Relaxed point defects in TiGe2O6 (P42/mnm)

Each is one defect in a periodic cell, named by the atoms that it adds and removes. Nearby atoms may have rearranged, and its site needn't be the most stable one. Unless it was free, the lattice is the bulk crystal's, which may come from another functional.

One O vacancy (Ge24O71Ti12), relaxed in r2SCAN:
107
Lattice="-4.4749 8.9498 0 -4.4749 -4.4749 -8.7138 -4.4749 -17.8997 0" pbc="T T T"
Ti -8.914 -17.926 -8.71
Ti -8.97 -13.405 -8.71
Ti -9.023 -9.018 -8.694
O -7.553 -3.092 -8.711
O -10.388 -10.388 -8.631
Ge -11.18 -15.664 -7.267
Ge -6.712 -11.185 -7.267
Ge -11.184 -6.714 -7.267
Ge -6.756 -6.748 -7.29
Ge -6.715 -2.228 -7.267
O -8.114 -18.722 -7.222
O -9.857 -16.991 -7.232
O -8.035 -14.333 -7.228
O -9.764 -12.589 -7.223
Ge -11.373 -11.384 -7.161
O -8.058 -9.831 -7.222
O -9.831 -8.059 -7.218
O -5.371 -8.07 -7.233
O -8.071 -5.364 -7.233
O -9.83 -3.589 -7.227
O -5.315 -3.577 -7.194
O -8.069 -0.879 -7.232
O -8.052 3.637 -7.189
O -5.821 -10.301 -5.851
O -5.879 -5.878 -5.853
O -5.849 -1.334 -5.853
Ge -8.971 -17.864 -5.818
O -7.59 -16.543 -5.829
O -10.287 -14.792 -5.844
Ge -8.909 -13.448 -5.815
O -7.583 -12.068 -5.837
Ge -8.901 -8.905 -5.794
Ge -4.483 -8.94 -5.813
O -7.592 -7.591 -5.847
O -10.295 -5.825 -5.842
Ge -4.615 -4.611 -5.81
Ge -8.943 -4.478 -5.809
O -7.585 -3.132 -5.85
O -7.616 1.368 -5.842
O -10.208 -10.208 -5.709
Ti -6.691 -15.655 -4.357
O -9.834 -12.587 -4.399
O -5.314 -12.572 -4.361
Ti -6.7 -11.175 -4.355
Ti -11.057 -11.058 -4.376
O -5.329 -8.105 -4.352
O -8.102 -5.329 -4.352
O -3.603 -5.276 -4.397
O -5.278 -3.601 -4.4
Ti -6.715 -2.214 -4.366
O -3.64 -0.885 -4.399
O -8.101 -0.844 -4.365
O -5.322 0.846 -4.351
Ti -6.695 2.244 -4.367
O -8.1 -14.267 -4.347
O -8.044 -9.752 -4.331
O -9.749 -8.046 -4.328
Ti -6.731 -6.73 -4.301
O -5.833 -14.768 -2.857
Ge -4.481 -13.409 -2.905
O -7.61 -12.066 -2.885
O -10.293 -10.292 -2.864
O -5.818 -10.304 -2.863
Ge -4.461 -8.954 -2.902
Ge -8.925 -8.929 -2.901
O -3.124 -7.588 -2.883
O -5.811 -5.812 -2.882
Ge -4.431 -4.428 -2.909
O -7.586 -3.125 -2.886
O -3.11 -3.109 -2.879
O -5.815 -1.364 -2.879
Ge -4.462 -0.017 -2.915
O -3.118 1.342 -2.882
O -5.84 3.13 -2.873
Ge -4.49 4.485 -2.918
O -7.585 -7.588 -2.839
O -5.377 -17.027 -1.494
O -5.366 -12.533 -1.489
Ge -6.702 -11.202 -1.453
O -8.076 -9.853 -1.497
O -3.574 -9.839 -1.495
O -5.345 -8.054 -1.494
Ge -2.244 -6.712 -1.453
O -8.055 -5.351 -1.498
O -3.609 -5.37 -1.487
O -5.371 -3.608 -1.49
Ge -6.715 -2.238 -1.455
O -3.584 -0.883 -1.494
O -5.356 0.883 -1.501
Ge -2.25 2.242 -1.452
O -3.6 3.592 -1.495
O -5.363 5.364 -1.498
Ge -6.689 -6.693 -1.421
Ge -2.281 -2.276 -1.447
O -7.6 -7.604 -0.072
O -5.86 -14.825 -0.004
O -3.073 -12.042 -0.006
O -5.882 -10.323 -0.006
O -3.079 -7.558 -0.003
O -3.116 -3.113 -0.005
O -5.854 -1.393 -0.009
O -1.406 -1.407 -0.002
Ti -4.492 0.002 -0.006
O -5.861 3.084 -0.007
Ti -4.479 4.475 -0.006
O -3.105 5.882 0
Ti -4.492 8.93 -0.034
